Relaxed point defects in CuHg2GaTe4 (I-42m)

Each is one defect in a periodic cell, named by the atoms that it adds and removes. Nearby atoms may have rearranged, and its site needn't be the most stable one. Unless it was free, the lattice is the bulk crystal's, which may come from another functional.

One Te vacancy (Cu6Ga6Hg12Te23, charge +2), relaxed in r2SCAN:
47
Lattice="3.127 -9.3809 -6.3821 3.127 9.3809 -6.3821 9.3809 -3.127 6.3821" pbc="T T T"
Hg 6.249 -3.125 -9.684
Hg 9.706 -0.401 -9.174
Hg 5.872 3.461 -9.178
Te 4.657 -4.652 -7.824
Te 7.75 -1.684 -7.76
Te 4.603 1.48 -7.79
Ga 6.693 -5.826 -6.769
Cu 3.182 -3.082 -6.365
Cu 9.398 -3.142 -6.369
Ga 6.275 0.016 -6.333
Ga 12.528 -0.024 -6.333
Ga 6.218 6.266 -6.334
Te 10.893 -1.583 -4.961
Te 7.885 1.587 -4.964
Te 4.656 4.623 -4.972
Te 14.002 -4.707 -4.949
Te 4.653 -1.554 -4.936
Te 7.917 -4.62 -4.842
Hg 9.483 -6.329 -3.188
Hg 12.403 -3.162 -3.216
Hg 6.208 -3.044 -3.183
Hg 9.38 0.005 -3.169
Hg 3.082 0.053 -3.22
Hg 6.328 3.147 -3.238
Te 1.566 -1.547 -1.46
Te 4.752 1.533 -1.457
Te 10.994 1.533 -1.451
Te 10.971 -10.941 -1.447
Te 7.842 -7.771 -1.385
Te 4.75 -4.666 -1.373
Te 10.966 -4.744 -1.39
Te 7.795 -1.541 -1.42
Te 7.794 4.731 -1.445
Cu 12.122 5.855 -0.381
Ga 9.358 3.091 -0.051
Cu 6.26 -6.257 0.002
Ga 9.369 -3.137 0.009
Cu 6.293 0.015 -0.008
Cu 12.511 -0.014 -0.031
Te 11.042 -7.799 1.403
Te 7.773 -4.717 1.423
Te 4.693 -1.472 1.395
Te 10.972 -1.526 1.394
Te 7.815 1.503 1.406
Hg 9.374 -6.253 3.146
Hg 6.248 -3.105 3.157
Hg 9.409 -0.039 3.158

One Te vacancy (Cu6Ga6Hg12Te23, charge -2), loosely relaxed in r2SCAN:
47
Lattice="3.127 -9.3809 -6.3821 3.127 9.3809 -6.3821 9.3809 -3.127 6.3821" pbc="T T T"
Hg 6.215 -3.085 -9.634
Hg 9.194 0.056 -9.379
Te 4.615 -4.523 -7.856
Te 4.905 1.754 -7.921
Te 7.758 -1.662 -7.692
Cu 3.212 3.105 -6.473
Ga 6.16 0.036 -6.368
Cu 9.43 -3.115 -6.337
Ga 5.875 -6.28 -6.149
Te 7.82 -4.609 -4.971
Te 7.829 1.61 -4.958
Te 4.647 4.699 -4.972
Te 13.944 -4.627 -4.912
Te 4.644 -1.595 -4.912
Te 10.951 -1.542 -4.934
Hg 4.503 -7.269 -3.989
Hg 9.314 -6.14 -3.179
Hg 9.334 0.012 -3.178
Hg 3.206 0.091 -3.178
Hg 6.167 3.08 -3.179
Hg 6.22 -3.249 -3.093
Hg 12.502 -2.912 -2.98
Te 4.563 -4.841 -1.509
Te 1.569 -1.536 -1.458
Te 10.984 1.561 -1.45
Te 7.76 4.732 -1.454
Te 11 -10.898 -1.44
Te 10.945 -4.666 -1.369
Te 7.717 -1.504 -1.389
Te 7.861 -7.776 -1.347
Te 4.606 1.643 -1.335
Cu 12.136 5.88 -0.339
Cu 6.219 -6.179 -0.023
Ga 3.176 -3.141 -0.017
Ga 9.341 -3.073 0.029
Cu 6.152 0.049 -0.004
Ga 9.342 3.12 -0.019
Ga 9.498 -9.288 0.12
Cu 12.433 -6.266 0.062
Te 11.001 -1.49 1.394
Te 7.724 1.573 1.418
Te 7.793 -4.711 1.469
Te 4.592 -1.414 1.488
Te 11.264 -8.007 1.602
Hg 9.532 -6.364 3.075
Hg 9.438 0.106 3.149
Hg 6.216 -3.048 3.175

One Te vacancy (Cu6Ga6Hg12Te23, charge -1, atomic moments summing to 0.6 μB), loosely relaxed in r2SCAN:
47
Lattice="3.127 -9.3809 -6.3821 3.127 9.3809 -6.3821 9.3809 -3.127 6.3821" pbc="T T T"
Hg 6.232 -3.072 -9.623
Hg 9.278 -0.007 -9.41
Te 4.911 1.766 -7.927
Te 4.618 -4.546 -7.807
Te 7.75 -1.615 -7.713
Cu 3.208 3.09 -6.481
Cu 9.399 -3.089 -6.356
Ga 6.132 0.056 -6.355
Ga 6.129 -6.169 -6.273
Te 4.617 4.686 -4.966
Te 7.835 -4.56 -4.903
Te 13.938 -4.626 -4.877
Te 4.63 -1.592 -4.901
Te 10.929 -1.558 -4.931
Te 7.811 1.609 -4.944
Hg 4.56 -7.383 -4.315
Hg 9.372 -6.164 -3.173
Hg 9.344 0.026 -3.174
Hg 3.156 0.075 -3.165
Hg 6.188 3.123 -3.184
Hg 6.153 -3.199 -3.03
Hg 12.487 -2.897 -2.95
Te 4.527 -4.828 -1.494
Te 10.997 -10.903 -1.427
Te 7.819 -7.753 -1.367
Te 1.525 -1.525 -1.431
Te 7.743 -1.497 -1.38
Te 10.987 1.567 -1.444
Te 7.763 4.74 -1.438
Te 10.947 -4.685 -1.349
Te 4.645 1.61 -1.345
Cu 12.129 5.907 -0.293
Cu 6.187 -6.17 -0.012
Ga 3.133 -3.147 -0.017
Ga 9.332 -3.091 0.041
Cu 6.188 0.037 0.028
Ga 9.354 3.121 -0.016
Ga 9.455 -9.31 0.094
Cu 12.405 -6.294 0.112
Te 10.996 -1.502 1.397
Te 7.747 1.563 1.435
Te 7.767 -4.703 1.479
Te 4.604 -1.44 1.464
Te 11.196 -8.041 1.605
Hg 9.509 -6.353 3.054
Hg 6.216 -3.04 3.191
Hg 9.461 0.074 3.161

One Ga vacancy (Cu6Ga5Hg12Te24, charge -3), relaxed in r2SCAN:
47
Lattice="3.127 -9.3809 -6.3821 3.127 9.3809 -6.3821 9.3809 -3.127 6.3821" pbc="T T T"
Cu 6.238 0.007 -12.705
Hg 6.468 -3.058 -9.51
Hg 9.284 -0.187 -9.508
Hg 6.069 3.046 -9.481
Te 4.68 -4.65 -7.811
Te 7.779 -1.529 -7.666
Te 4.745 1.5 -7.654
Cu 9.343 -3.131 -6.463
Ga 6.249 -6.273 -6.381
Ga 12.46 -0.003 -6.367
Ga 6.262 6.216 -6.377
Cu 3.148 -3.093 -6.327
Cu 9.38 3.099 -6.306
Te 4.734 -1.509 -5.108
Te 7.774 1.507 -5.117
Te 7.813 -4.649 -4.953
Te 10.879 -1.612 -4.965
Te 4.674 4.63 -4.954
Te 4.668 -7.834 -4.905
Te 14.09 -4.672 -4.881
Hg 6.03 -3.049 -3.259
Hg 3.207 -0.195 -3.268
Hg 9.294 0.17 -3.286
Hg 6.428 3.006 -3.279
Hg 9.354 -6.219 -3.186
Hg 12.521 3.114 -3.183
Hg 9.36 6.255 -3.191
Hg 12.58 -2.908 -3.122
Te 7.772 -7.806 -1.452
Te 7.804 -1.559 -1.496
Te 4.697 1.535 -1.476
Te 10.965 -10.963 -1.415
Te 4.719 -4.748 -1.422
Te 10.983 -4.699 -1.438
Te 1.532 -1.532 -1.391
Te 10.967 1.528 -1.417
Te 7.791 4.692 -1.421
Cu 6.281 0.009 -0.065
Cu 12.542 -0.033 -0.073
Ga 9.396 -3.095 -0.019
Ga 9.418 3.153 0.007
Te 10.969 -7.8 1.406
Te 7.811 -4.699 1.42
Te 4.734 -1.518 1.395
Te 10.998 -1.541 1.439
Te 7.791 1.548 1.413
Hg 9.413 0.007 3.192

One Ga vacancy (Cu6Ga5Hg12Te24, charge -2, atomic moments summing to 0.7 μB), relaxed in r2SCAN:
47
Lattice="3.127 -9.3809 -6.3821 3.127 9.3809 -6.3821 9.3809 -3.127 6.3821" pbc="T T T"
Cu 6.241 0.008 -12.71
Hg 6.414 -3.066 -9.499
Hg 9.303 -0.153 -9.524
Hg 6.099 3.063 -9.495
Te 4.673 -4.655 -7.805
Te 7.819 -1.559 -7.69
Te 4.731 1.531 -7.671
Ga 6.255 -6.277 -6.384
Cu 9.366 -3.154 -6.42
Ga 12.466 -0.004 -6.375
Cu 3.147 3.112 -6.416
Ga 6.258 6.221 -6.384
Cu 3.153 -3.09 -6.317
Cu 9.383 3.104 -6.306
Te 4.745 -1.496 -5.135
Te 7.775 1.511 -5.13
Te 10.881 -1.606 -4.952
Te 4.664 -7.837 -4.906
Te 7.803 -4.652 -4.946
Te 14.093 -4.67 -4.888
Te 4.673 4.63 -4.94
Hg 6.015 -3.033 -3.26
Hg 3.218 -0.202 -3.271
Hg 9.273 0.164 -3.278
Hg 6.418 2.995 -3.268
Hg 9.364 -6.224 -3.183
Hg 12.572 -2.945 -3.115
Te 7.795 -1.556 -1.5
Te 4.696 1.527 -1.478
Te 10.966 -10.968 -1.415
Te 7.768 -7.802 -1.444
Te 4.72 -4.747 -1.416
Te 10.983 -4.704 -1.435
Te 1.533 -1.531 -1.395
Te 10.973 1.527 -1.43
Te 7.796 4.694 -1.431
Cu 6.277 0.005 -0.067
Ga 9.39 -3.091 -0.026
Ga 9.412 3.137 0.024
Te 10.972 -7.804 1.408
Te 7.812 -4.698 1.419
Te 4.728 -1.519 1.397
Te 10.996 -1.544 1.44
Te 7.781 1.538 1.411
Hg 9.405 -6.254 3.187
Hg 6.247 -3.117 3.181
Hg 9.405 0.013 3.194

One interstitial Te atom (Cu6Ga6Hg12Te25, charge -2), loosely relaxed in r2SCAN:
49
Lattice="3.127 -9.3809 -6.3821 3.127 9.3809 -6.3821 9.3809 -3.127 6.3821" pbc="T T T"
Hg 6.236 -2.994 -9.591
Hg 6.173 3.048 -9.6
Te 4.654 -4.478 -7.756
Te 7.848 -1.493 -7.836
Te 4.585 1.591 -7.81
Ga 6.221 -6.114 -6.439
Cu 9.393 -3.065 -6.44
Ga 6.119 -0.049 -6.366
Cu 3.157 -3.081 -6.238
Cu 3.225 3.15 -6.238
Te 7.686 1.709 -5.157
Te 4.682 -7.773 -4.994
Te 7.857 -4.611 -5.021
Te 14.096 -4.529 -4.988
Te 10.854 -1.497 -4.981
Te 4.866 -1.8 -4.874
Te 4.68 4.784 -4.91
Hg 9.29 0.247 -3.33
Hg 6.291 -9.335 -3.249
Hg 9.506 -6.121 -3.243
Hg 12.387 -3.07 -3.201
Hg 6.269 3.152 -3.173
Hg 3.5 -0.159 -3.107
Hg 12.569 3.003 -2.989
Hg 7.139 -3.787 -2.406
Te 6.987 -0.859 -2.16
Te 10.998 -10.85 -1.499
Te 7.797 -7.708 -1.504
Te 4.544 -4.627 -1.523
Te 7.847 4.804 -1.474
Te 11.098 -4.767 -1.35
Te 1.563 -1.449 -1.425
Te 10.938 1.452 -1.331
Te 4.734 1.672 -1.299
Ga 8.768 -3.826 -0.51
Cu 6.104 -6.218 -0.176
Cu 12.505 -12.392 -0.05
Ga 9.349 -9.325 -0.052
Ga 3.119 -3.034 0.021
Ga 9.41 3.22 -0.02
Te 8.787 -1.337 0.084
Cu 6.368 0.176 0.137
Te 10.946 -7.788 1.43
Te 4.787 -1.482 1.41
Te 7.95 1.667 1.53
Te 7.674 -5.09 1.562
Te 11.346 -1.591 1.669
Hg 6.422 -3.115 3.077
Hg 9.719 0.025 3.202

One interstitial Te atom (Cu6Ga6Hg12Te25, charge -1, atomic moments summing to 0.6 μB), loosely relaxed in r2SCAN:
49
Lattice="3.127 -9.3809 -6.3821 3.127 9.3809 -6.3821 9.3809 -3.127 6.3821" pbc="T T T"
Hg 6.243 -3.014 -9.572
Hg 6.186 3.033 -9.611
Te 4.646 -4.493 -7.756
Te 7.851 -1.51 -7.818
Te 4.604 1.606 -7.789
Ga 6.204 -6.102 -6.386
Cu 9.387 -3.063 -6.408
Ga 6.138 -0.046 -6.364
Cu 3.113 -3.092 -6.285
Cu 3.224 3.172 -6.236
Te 7.699 1.705 -5.116
Te 4.689 -7.798 -4.972
Te 7.871 -4.603 -4.956
Te 14.108 -4.546 -4.966
Te 10.91 -1.534 -4.977
Te 4.781 -1.759 -4.903
Te 4.696 4.775 -4.897
Hg 9.481 0.31 -3.406
Hg 6.295 -9.364 -3.242
Hg 9.445 -6.192 -3.219
Hg 12.437 -3.097 -3.161
Hg 3.461 -0.125 -3.085
Hg 6.241 3.137 -3.144
Hg 12.598 3.043 -3.033
Hg 6.89 -3.54 -2.539
Te 7.046 -0.745 -2.292
Te 11.015 -10.888 -1.496
Te 7.792 -7.754 -1.475
Te 4.575 -4.703 -1.461
Te 11.032 -4.766 -1.378
Te 1.584 -1.467 -1.407
Te 7.822 4.786 -1.439
Te 10.98 1.514 -1.334
Te 4.72 1.678 -1.251
Ga 8.689 -3.803 -0.608
Ga 9.388 -9.353 -0.05
Cu 6.156 -6.255 -0.117
Cu 12.52 -12.416 -0.037
Ga 3.143 -3.051 0.038
Te 8.838 -1.314 0.001
Ga 9.407 3.222 0.007
Cu 6.425 0.044 0.075
Te 10.959 -7.795 1.435
Te 4.803 -1.502 1.413
Te 7.696 -5.018 1.533
Te 7.914 1.634 1.506
Te 11.314 -1.555 1.66
Hg 6.369 -3.139 3.125
Hg 9.663 0.034 3.207

One interstitial Hg atom (Cu6Ga6Hg13Te24, charge +2), relaxed in r2SCAN:
49
Lattice="3.127 -9.3809 -6.3821 3.127 9.3809 -6.3821 9.3809 -3.127 6.3821" pbc="T T T"
Cu 6.231 -0.005 -12.699
Hg 6.425 -3.06 -9.453
Hg 6.215 3.157 -9.502
Te 4.676 -4.697 -7.744
Te 7.774 -1.414 -7.735
Te 4.504 1.739 -7.743
Cu 9.282 -3.014 -6.365
Ga 6.27 -6.276 -6.281
Ga 6.12 0.147 -6.328
Ga 12.444 0.08 -6.328
Te 4.692 -1.632 -4.965
Te 7.835 1.639 -4.962
Te 4.61 -7.823 -4.898
Te 7.896 -4.668 -4.941
Te 14.04 -4.669 -4.933
Te 10.877 -1.562 -4.95
Te 4.72 4.733 -4.936
Hg 6.257 -9.338 -3.183
Hg 9.439 -6.247 -3.164
Hg 6.3 -3.173 -3.189
Hg 12.482 -3.062 -3.178
Hg 9.339 -0.001 -3.207
Hg 6.249 3.078 -3.182
Hg 3.293 -0.148 -3.082
Te 7.614 4.932 -1.563
Te 10.849 1.711 -1.522
Te 7.784 -7.749 -1.439
Te 4.719 -4.686 -1.419
Te 10.984 -4.692 -1.419
Te 1.506 -1.505 -1.398
Te 7.786 -1.527 -1.439
Te 4.74 1.561 -1.379
Te 10.759 -11.119 -1.279
Ga 9.2 3.383 -0.195
Cu 6.247 -6.226 -0.019
Cu 12.487 -6.236 0
Ga 3.166 -3.051 -0.03
Ga 9.331 -3.143 -0.042
Cu 6.321 0.044 -0.012
Cu 12.335 0.195 0.101
Te 7.848 1.637 1.342
Te 10.992 -7.785 1.428
Te 7.792 -4.732 1.411
Te 4.713 -1.431 1.397
Te 11.017 -1.68 1.477
Hg 10.687 1.491 1.779
Hg 6.214 -3.114 3.024
Hg 9.469 -6.2 3.149
Hg 9.619 -0.632 3.674

One interstitial Hg atom (Cu6Ga6Hg13Te24, charge +1, atomic moments summing to 0.7 μB), relaxed in r2SCAN:
49
Lattice="3.127 -9.3809 -6.3821 3.127 9.3809 -6.3821 9.3809 -3.127 6.3821" pbc="T T T"
Cu 6.253 0.028 -12.711
Hg 6.358 -2.948 -9.458
Hg 6.221 3.164 -9.518
Te 4.565 1.698 -7.756
Te 4.681 -4.678 -7.703
Te 7.831 -1.443 -7.712
Cu 9.329 -3.063 -6.359
Cu 9.344 3.141 -6.397
Ga 6.267 -6.255 -6.288
Ga 6.156 0.107 -6.33
Ga 12.453 0.074 -6.322
Te 4.725 4.779 -4.955
Te 4.628 -7.821 -4.895
Te 7.908 -4.683 -4.93
Te 14.036 -4.583 -4.945
Te 4.684 -1.614 -4.946
Te 10.879 -1.559 -4.941
Te 7.803 1.649 -4.948
Hg 6.264 -9.332 -3.175
Hg 9.456 -6.304 -3.193
Hg 6.306 -3.165 -3.211
Hg 9.3 -0.005 -3.228
Hg 6.198 3.138 -3.19
Hg 12.463 -3.058 -3.146
Hg 3.216 -0.085 -3.126
Te 10.866 1.646 -1.539
Te 7.671 4.841 -1.492
Te 7.785 -7.747 -1.418
Te 4.728 -4.682 -1.436
Te 10.971 -4.726 -1.425
Te 1.526 -1.501 -1.389
Te 7.773 -1.539 -1.435
Te 4.704 1.569 -1.405
Te 10.811 -11.063 -1.303
Ga 9.241 3.254 -0.099
Cu 12.492 -6.233 0.028
Ga 9.314 -3.185 -0.043
Ga 3.196 -3.053 -0.018
Cu 6.268 0.043 -0.041
Cu 12.385 0.135 0.035
Te 7.749 -4.735 1.421
Te 10.967 -1.702 1.43
Te 4.729 -1.431 1.414
Te 7.821 1.506 1.407
Te 10.97 -7.768 1.453
Hg 10.868 1.514 1.752
Hg 6.197 -3.115 3.098
Hg 9.427 -6.172 3.18
Hg 9.495 -0.425 3.511

One interstitial Ga atom (Cu6Ga7Hg12Te24, charge +3), relaxed in r2SCAN:
49
Lattice="3.127 -9.3809 -6.3821 3.127 9.3809 -6.3821 9.3809 -3.127 6.3821" pbc="T T T"
Hg 6.324 -3.077 -9.612
Hg 9.343 -0.074 -9.647
Hg 6.314 3.089 -9.486
Te 4.813 -4.637 -7.784
Te 7.817 -1.552 -7.793
Te 4.6 1.653 -7.796
Cu 3.147 -3.221 -6.422
Cu 9.369 -3.058 -6.397
Ga 12.518 -0.026 -6.386
Ga 6.231 0.071 -6.424
Cu 9.402 3.068 -6.393
Ga 6.261 6.237 -6.366
Ga 6.283 -6.314 -6.341
Te 4.547 -1.504 -5.054
Te 7.88 -4.646 -4.99
Te 10.965 -1.65 -4.972
Te 7.761 1.674 -4.977
Te 4.61 4.66 -4.994
Te 4.656 -7.849 -4.944
Te 14.14 -4.6 -4.931
Hg 5.928 -3.318 -3.485
Hg 9.402 0.046 -3.487
Hg 12.563 -3.11 -3.168
Hg 6.181 3.196 -3.203
Hg 9.319 6.272 -3.228
Hg 9.025 -6.033 -2.902
Hg 3.427 -0.254 -2.853
Te 11.045 -4.797 -1.465
Te 7.905 -1.647 -1.5
Te 10.873 1.649 -1.48
Te 7.717 4.79 -1.463
Te 10.922 -11.031 -1.432
Te 7.72 -7.914 -1.409
Te 4.772 -4.705 -1.397
Te 1.475 -1.57 -1.372
Te 4.853 1.548 -1.35
Cu 12.497 -12.452 0.007
Ga 9.409 -3.324 0.003
Cu 6.411 -0.04 0.003
Ga 9.379 0 -0.005
Cu 12.381 0.032 -0.01
Ga 9.359 3.343 0
Te 11.069 -7.904 1.394
Te 7.734 -4.778 1.444
Te 4.749 -1.52 1.377
Te 10.889 -1.605 1.48
Te 7.88 1.618 1.484
Hg 9.686 -6.095 2.914
Hg 9.383 0.048 3.477

Te in place of one Cu atom (Cu5Ga6Hg12Te25, charge +3), relaxed in r2SCAN:
48
Lattice="3.127 -9.3809 -6.3821 3.127 9.3809 -6.3821 9.3809 -3.127 6.3821" pbc="T T T"
Hg 6.437 -3.233 -9.472
Hg 9.49 -0.174 -9.466
Hg 6.086 3.263 -9.456
Te 4.641 -4.655 -7.815
Te 4.671 1.591 -7.753
Te 7.85 -1.596 -7.745
Ga 6.313 -6.195 -6.479
Cu 3.134 -3.105 -6.397
Cu 9.379 -3.147 -6.367
Cu 9.371 3.104 -6.376
Ga 6.261 0.005 -6.336
Ga 12.369 0.119 -6.28
Ga 6.357 6.117 -6.299
Te 7.83 -4.659 -4.953
Te 4.669 -1.614 -4.97
Te 10.866 -1.591 -4.951
Te 4.661 4.612 -4.953
Te 7.855 1.591 -4.943
Te 4.815 -7.694 -4.767
Te 13.922 -4.819 -4.743
Hg 3.252 0.142 -3.316
Hg 12.395 3.059 -3.261
Hg 9.296 6.148 -3.279
Hg 9.381 -6.216 -3.207
Hg 6.27 -3.088 -3.194
Hg 9.34 0.004 -3.176
Hg 6.278 3.101 -3.19
Hg 12.371 -2.95 -3.064
Te 10.699 -10.691 -1.624
Te 1.836 -1.788 -1.642
Te 7.761 -7.738 -1.456
Te 4.783 -4.752 -1.443
Te 10.963 -4.738 -1.425
Te 7.793 -1.546 -1.423
Te 4.743 1.524 -1.419
Te 10.988 1.506 -1.431
Te 7.774 4.723 -1.428
Ga 9.33 3.064 -0.11
Ga 9.373 -3.14 -0.02
Cu 6.278 -0.012 -0.017
Cu 12.499 -0.011 0.008
Te 10.978 -7.764 1.397
Te 7.778 -4.731 1.394
Te 4.729 -1.528 1.391
Te 10.952 -1.536 1.401
Te 7.755 1.561 1.396
Hg 9.468 0.108 3.073
Te 9.36 -3.151 6.316

Cu in place of one Te atom (Cu7Ga6Hg12Te23, charge +1), loosely relaxed in r2SCAN:
48
Lattice="3.127 -9.3809 -6.3821 3.127 9.3809 -6.3821 9.3809 -3.127 6.3821" pbc="T T T"
Hg 6.245 -3.111 -9.656
Hg 9.694 -0.404 -9.187
Te 4.844 1.68 -7.939
Te 4.645 -4.556 -7.819
Te 7.75 -1.663 -7.727
Cu 3.209 3.118 -6.471
Ga 6.22 0.056 -6.352
Cu 9.332 3.154 -6.356
Ga 6.254 6.214 -6.384
Cu 9.326 -3.174 -6.32
Ga 12.484 0.01 -6.29
Ga 5.887 -6.356 -6.157
Cu 3.632 -7.148 -6.014
Te 7.718 -4.743 -4.965
Te 4.635 -1.573 -4.969
Te 4.665 4.652 -4.961
Te 14.017 -4.64 -4.914
Te 10.867 -1.599 -4.921
Te 7.79 1.645 -4.908
Hg 3.539 -6.418 -3.508
Hg 9.384 6.107 -3.255
Hg 9.358 -6.186 -3.207
Hg 6.296 -3.089 -3.206
Hg 3.256 0.099 -3.192
Hg 9.35 0.054 -3.195
Hg 12.5 -3.021 -3.094
Hg 6.182 3.155 -3.082
Te 4.734 -4.718 -1.48
Te 11.081 -10.837 -1.37
Te 7.813 -7.756 -1.372
Te 10.929 -4.658 -1.435
Te 1.631 -1.481 -1.418
Te 7.746 -1.468 -1.421
Te 10.992 1.547 -1.443
Te 7.796 4.751 -1.381
Te 4.588 1.632 -1.288
Cu 12.3 6.02 -0.196
Cu 12.446 -6.201 -0.017
Ga 9.361 -3.052 -0.024
Cu 6.205 0.071 -0.022
Ga 9.39 3.111 -0.006
Te 7.868 -4.757 1.4
Te 4.741 -1.513 1.415
Te 11.041 -1.522 1.372
Te 7.752 1.572 1.406
Te 11.029 -7.814 1.452
Hg 9.538 0.156 3.049
Hg 9.478 -6.244 3.248

Cu in place of one Te atom (Cu7Ga6Hg12Te23, charge -1), relaxed in r2SCAN:
48
Lattice="3.127 -9.3809 -6.3821 3.127 9.3809 -6.3821 9.3809 -3.127 6.3821" pbc="T T T"
Hg 6.271 -2.96 -9.659
Hg 9.341 0.056 -9.342
Te 4.679 -4.46 -7.908
Te 4.849 1.761 -7.869
Te 7.789 -1.603 -7.686
Cu 3.175 3.144 -6.428
Ga 5.903 -6.387 -6.335
Cu 9.324 -3.167 -6.295
Ga 6.15 0.044 -6.349
Cu 3.672 -7.152 -6.196
Ga 12.54 0.097 -6.233
Te 7.668 -4.731 -4.995
Te 4.643 4.732 -4.951
Te 13.968 -4.553 -4.921
Te 4.624 -1.615 -4.934
Te 10.883 -1.569 -4.91
Te 7.817 1.622 -4.938
Hg 4.274 -7.401 -3.601
Hg 9.328 6.206 -3.259
Hg 9.335 -6.126 -3.224
Hg 9.317 0.027 -3.156
Hg 3.205 0.072 -3.2
Hg 6.212 3.164 -3.179
Hg 6.163 -3.241 -3.102
Hg 12.486 -2.91 -2.979
Te 4.551 -4.818 -1.47
Te 11.033 -10.806 -1.389
Te 10.934 -4.678 -1.385
Te 1.595 -1.491 -1.414
Te 7.707 -1.536 -1.408
Te 4.668 1.621 -1.387
Te 10.985 1.574 -1.442
Te 7.77 4.773 -1.399
Te 7.867 -7.704 -1.325
Cu 12.28 6.05 -0.213
Cu 12.436 -6.296 0.028
Cu 6.196 -6.157 0.014
Ga 3.178 -3.114 0.02
Ga 9.339 -3.081 0.015
Cu 6.187 0.042 -0.006
Ga 9.386 3.157 -0.011
Te 10.989 -1.503 1.401
Te 7.743 1.602 1.39
Te 7.845 -4.746 1.478
Te 4.653 -1.396 1.509
Te 11.242 -8.025 1.575
Hg 9.493 0.185 3.101
Hg 9.594 -6.359 3.152

Cu in place of one Te atom (Cu7Ga6Hg12Te23, charge -3), loosely relaxed in r2SCAN:
48
Lattice="3.127 -9.3809 -6.3821 3.127 9.3809 -6.3821 9.3809 -3.127 6.3821" pbc="T T T"
Hg 7.944 -0.271 -10.831
Hg 6.463 -2.962 -9.475
Te 4.696 -4.426 -7.892
Te 4.907 1.76 -7.85
Te 8.013 -1.368 -7.762
Ga 6.22 0.009 -6.375
Cu 3.221 3.119 -6.407
Ga 5.88 -6.309 -6.28
Cu 9.372 -3.081 -6.341
Cu 3.903 -7.503 -5.78
Te 7.765 -4.668 -5.012
Te 13.942 -4.747 -4.859
Te 4.659 -1.604 -4.921
Te 10.98 -1.566 -4.913
Te 7.834 1.6 -4.89
Te 4.691 4.742 -4.928
Hg 4.971 -6.972 -3.336
Hg 9.142 -6.233 -3.076
Hg 6.213 -3.264 -3.096
Hg 3.205 0.05 -3.144
Hg 9.394 -0.009 -3.145
Hg 6.233 3.16 -3.135
Hg 12.582 -2.938 -2.994
Te 1.56 -1.617 -1.483
Te 7.713 -7.96 -1.419
Te 10.917 -4.672 -1.409
Te 7.728 -1.524 -1.375
Te 10.997 1.562 -1.405
Te 7.817 4.763 -1.383
Te 11.207 -10.927 -1.26
Te 4.616 -4.769 -1.345
Te 4.662 1.626 -1.342
Cu 6.292 -6.256 0.035
Cu 12.428 -6.253 0.025
Ga 9.358 -3.094 0.041
Cu 12.406 5.898 -0.006
Ga 9.472 -9.256 0.055
Ga 3.274 -3.029 0.09
Cu 6.146 -0.009 0.051
Ga 9.308 3.06 0.054
Te 11.004 -1.501 1.432
Te 11.288 -8.049 1.534
Te 7.834 -4.737 1.499
Te 7.678 1.531 1.484
Te 4.608 -1.323 1.673
Hg 9.593 -6.446 3.058
Hg 6.31 -3.026 3.228
Hg 9.472 0.144 3.188

Cu in place of one Te atom (Cu7Ga6Hg12Te23, charge -2, atomic moments summing to 0.7 μB), loosely relaxed in r2SCAN:
48
Lattice="3.127 -9.3809 -6.3821 3.127 9.3809 -6.3821 9.3809 -3.127 6.3821" pbc="T T T"
Hg 7.874 -0.024 -10.655
Hg 6.502 -2.989 -9.469
Te 4.741 -4.438 -7.882
Te 8.05 -1.365 -7.794
Te 4.79 1.646 -7.759
Cu 9.392 -3.094 -6.356
Ga 6.286 -0.033 -6.345
Cu 3.178 3.135 -6.341
Ga 5.902 -6.342 -6.247
Cu 3.861 -7.448 -5.809
Te 7.807 -4.7 -5.027
Te 14.021 -4.77 -4.882
Te 4.695 -1.622 -4.917
Te 10.989 -1.587 -4.918
Te 7.881 1.592 -4.9
Te 4.731 4.701 -4.923
Hg 3.736 -6.668 -3.326
Hg 6.335 -3.222 -3.159
Hg 9.413 -0.027 -3.15
Hg 9.181 -6.269 -3.099
Hg 12.58 -3.054 -3.077
Hg 3.281 0.061 -3.145
Hg 6.282 3.125 -3.12
Te 7.744 -8.001 -1.465
Te 4.794 -4.773 -1.361
Te 10.928 -4.695 -1.427
Te 1.675 -1.613 -1.436
Te 7.765 -1.522 -1.368
Te 11.008 1.543 -1.397
Te 7.852 4.773 -1.394
Te 4.706 1.621 -1.333
Te 11.243 -10.907 -1.244
Ga 9.454 -9.299 0.043
Cu 6.384 -6.337 0.019
Cu 12.485 -6.216 -0.019
Ga 9.398 -3.102 0.029
Ga 9.334 3.065 0.041
Cu 12.487 5.896 -0.007
Ga 3.305 -3.112 0.103
Cu 6.165 -0.029 0.051
Te 11.175 -7.9 1.486
Te 7.862 -4.744 1.477
Te 11.01 -1.528 1.471
Te 7.711 1.52 1.462
Te 4.602 -1.355 1.631
Hg 9.54 -6.355 3.167
Hg 6.29 -3.065 3.158
Hg 9.496 0.175 3.188
